Relaxed structures: Pa-3 RuSe2(100) on Pnnm FeSe2(101)

1 cell of RuSe2(100) on 1 of FeSe2(101), with [001] along [010]; the film is strained by +0.0% and −3.6% in the plane and +0.8% along its normal. The learned potential PET-MAD placed the film on the substrate, for up to three pairs of terminations. DFT then relaxed up to 6 Å on each side of the interface, with the rest of the substrate held and the rest of the film rigid, and the same atoms of each slab alone.

The interface (16 Fe, 16 Ru and 64 Se atoms), relaxed in r2SCAN+rVV10:
96
Lattice="5.745 0 0 0 5.9593 0 0 0 60.48" pbc="T T F"
Se 2.106 2.134 7.582
Se 0.755 5.115 7.58
Fe 2.791 0.012 8.306
Fe 0.078 2.991 8.304
Se 4.98 0.79 8.681
Se 3.631 3.77 8.679
Se 2.111 0.094 10.43
Se 0.758 3.074 10.429
Fe 0.002 0.926 10.991
Fe 2.87 3.907 10.991
Se 3.629 1.742 11.604
Se 4.986 4.72 11.605
Se 0.75 0.949 13.239
Se 2.122 3.929 13.239
Fe 2.873 1.764 13.849
Fe 0 4.744 13.849
Se 4.995 2.579 14.459
Se 3.623 5.559 14.459
Se 2.122 1.788 16.098
Se 0.75 4.768 16.098
Fe 0 2.603 16.708
Fe 2.873 5.583 16.708
Se 4.995 0.439 17.318
Se 3.623 3.418 17.318
Se 0.75 2.627 18.957
Se 2.122 5.607 18.957
Fe 0 0.463 19.567
Fe 2.873 3.442 19.567
Se 3.623 1.278 20.177
Se 4.995 4.257 20.177
Se 0.75 0.487 21.816
Se 2.122 3.466 21.816
Fe 2.873 1.302 22.426
Fe 0 4.281 22.426
Se 4.995 2.117 23.037
Se 3.623 5.096 23.037
Se 2.123 1.321 24.673
Se 0.749 4.304 24.666
Fe 0.004 2.147 25.277
Fe 2.865 5.108 25.285
Se 3.626 2.952 25.892
Se 4.994 5.939 25.902
Se 0.778 2.209 27.523
Se 2.085 5.119 27.533
Fe 2.95 2.946 28.139
Fe 5.694 0.086 28.155
Se 3.524 0.694 28.712
Se 5.083 3.874 28.747
Se 0.323 1.022 30.408
Se 3.032 2.741 30.535
Ru 2.491 0.475 31.193
Ru 5.252 3.347 31.154
Se 1.726 4.165 31.886
Se 4.663 5.612 31.898
Se 1.786 1.11 33.426
Se 4.665 2.645 33.427
Ru 5.341 0.377 34.157
Ru 2.457 3.374 34.156
Se 0.264 4.082 34.895
Se 3.139 5.625 34.89
Se 0.265 1.102 36.419
Se 3.137 2.646 36.416
Ru 2.463 0.384 37.151
Ru 5.336 3.363 37.152
Se 1.791 4.077 37.883
Se 4.665 5.623 37.883
Se 1.792 1.098 39.421
Se 4.663 2.641 39.42
Ru 5.341 0.382 40.151
Ru 2.463 3.36 40.153
Se 0.264 4.081 40.886
Se 3.14 5.625 40.885
Se 0.265 1.102 42.423
Se 3.137 2.646 42.42
Ru 2.463 0.384 43.155
Ru 5.336 3.363 43.156
Se 1.791 4.077 43.887
Se 4.665 5.623 43.887
Se 1.792 1.098 45.425
Se 4.663 2.641 45.424
Ru 5.341 0.382 46.154
Ru 2.463 3.36 46.156
Se 0.264 4.081 46.889
Se 3.14 5.625 46.889
Se 0.276 1.113 48.428
Se 3.149 2.634 48.426
Ru 2.469 0.382 49.165
Ru 5.342 3.364 49.167
Se 1.779 4.092 49.881
Se 4.649 5.615 49.881
Se 1.739 1.105 51.485
Se 4.609 2.641 51.488
Ru 5.252 0.313 52.024
Ru 2.376 3.432 52.024
Se 0.227 4.083 52.894
Se 3.1 5.626 52.895

The strained slab of Pa-3 RuSe2(100) alone (16 Ru and 32 Se atoms), relaxed in r2SCAN+rVV10:
48
Lattice="5.745 0 0 0 5.9593 0 0 0 35.84" pbc="T T F"
Se 0.244 1.095 6.705
Se 3.116 2.626 6.705
Ru 2.387 0.411 7.534
Ru 5.259 3.31 7.534
Se 1.738 4.067 8.132
Se 4.61 5.613 8.133
Se 1.779 1.095 9.687
Se 4.652 2.626 9.687
Ru 5.339 0.367 10.414
Ru 2.467 3.355 10.413
Se 0.267 4.073 11.16
Se 3.14 5.608 11.159
Se 0.269 1.088 12.686
Se 3.142 2.632 12.683
Ru 2.468 0.37 13.417
Ru 5.341 3.349 13.419
Se 1.795 4.064 14.15
Se 4.67 5.609 14.15
Se 1.797 1.084 15.688
Se 4.668 2.627 15.687
Ru 5.346 0.368 16.417
Ru 2.468 3.346 16.419
Se 0.268 4.068 17.152
Se 3.145 5.612 17.151
Se 0.269 1.088 18.689
Se 3.142 2.632 18.687
Ru 2.468 0.37 19.421
Ru 5.341 3.349 19.422
Se 1.795 4.064 20.154
Se 4.67 5.609 20.154
Se 1.797 1.084 21.691
Se 4.668 2.627 21.691
Ru 5.346 0.368 22.421
Ru 2.468 3.346 22.423
Se 0.268 4.068 23.156
Se 3.145 5.612 23.155
Se 0.281 1.099 24.694
Se 3.154 2.621 24.693
Ru 2.474 0.368 25.431
Ru 5.347 3.35 25.433
Se 1.783 4.079 26.147
Se 4.654 5.601 26.147
Se 1.744 1.092 27.751
Se 4.614 2.627 27.754
Ru 5.257 0.3 28.29
Ru 2.381 3.418 28.29
Se 0.232 4.069 29.161
Se 3.105 5.613 29.162
